Relaxed structures: GaAs0.5P0.5/In0.4375Al0.1875Ga0.375As on GaAs(001)

Each layer is strained to the substrate's lattice, and an alloy is one quasirandom cell.

A superlattice of the two layers (Al5As38Ga31In12P10), relaxed in r2SCAN:
96
Lattice="7.9917 0 0 0 7.9917 0 0 0 34.4174" pbc="T T T"
Ga 3.987 0.047 0.624
Ga 0.006 0.034 0.681
Ga 0.047 3.977 0.723
Ga 3.947 3.96 0.696
As 2.014 0.021 2.061
As 5.975 0.022 2.05
P 2.007 3.983 2.058
As 5.982 3.981 2.064
Ga 2.003 2.054 3.419
Ga 2.042 5.944 3.405
Ga 5.943 5.997 3.447
Ga 5.987 2 3.466
As 0.014 2.013 4.828
As 3.98 2.013 4.834
As 0.011 5.983 4.791
P 3.979 5.98 4.784
Ga 3.943 7.931 6.136
Ga 0 4.007 6.231
Ga 3.992 4.057 6.183
Ga 0.053 7.984 6.187
P 2.013 4.015 7.51
P 5.974 4.017 7.511
P 2.014 7.974 7.51
As 5.977 7.976 7.508
Ga 2.05 2 8.789
Ga 5.937 2.05 8.835
Ga 2.002 5.993 8.835
Ga 5.986 5.946 8.881
P 0.014 5.978 10.148
As 0.012 2.011 10.158
P 3.978 2.007 10.172
P 3.979 5.987 10.165
Ga 3.94 4.005 11.481
Ga 0.054 4.054 11.521
Ga 0 7.932 11.475
Ga 3.991 7.985 11.468
As 5.981 4.021 12.841
P 2.009 4.023 12.858
As 1.99 7.967 12.875
As 5.997 7.963 12.874
Ga 6.008 2.012 14.208
Ga 1.982 2.055 14.171
Ga 2.035 5.937 14.267
Ga 5.951 5.973 14.303
As 3.984 2.005 15.531
As 0.01 2.076 15.605
P 3.982 5.983 15.61
As 0.008 5.903 15.671
Ga 0.003 3.959 17.135
In 3.976 7.984 17.139
In 0.016 0.021 17.176
In 3.991 4.001 17.157
As 6.103 3.904 18.645
As 1.887 3.896 18.664
As 2.009 0.087 18.805
As 5.98 0.08 18.763
Al 1.967 2.035 20.228
Al 6.019 2.029 20.184
In 1.954 5.945 20.242
In 6.035 5.952 20.224
As 4.014 2.114 21.571
As 7.966 2.001 21.676
As 4.002 5.893 21.79
As 7.983 5.999 21.905
In 4.023 0.066 23.185
Ga 7.97 0.06 23.193
Ga 4.024 3.942 23.183
Ga 7.977 3.943 23.183
As 2.002 3.882 24.541
As 6.004 3.971 24.632
As 6.102 0.006 24.745
As 1.894 0.108 24.652
Al 1.964 2.032 26.091
Ga 6.036 2.025 26.099
Ga 6.043 5.948 26.102
In 1.968 5.955 26.093
As 3.995 2.001 27.406
As 0.006 2.107 27.541
As 4.101 5.999 27.546
As 7.904 5.883 27.675
In 7.966 0.046 29.111
In 4.026 0.059 29.106
In 4.013 3.946 29.101
Ga 7.968 3.942 29.132
As 1.907 3.893 30.608
As 2.001 0.104 30.7
As 6.079 3.87 30.652
As 5.995 0.114 30.768
In 1.981 5.971 32.149
Al 1.974 2.021 32.168
Al 6.015 2.029 32.228
In 6.007 5.953 32.178
As 3.976 2.038 33.592
As 0.017 2.019 33.651
As 0.01 5.988 33.798
As 3.982 5.972 33.764
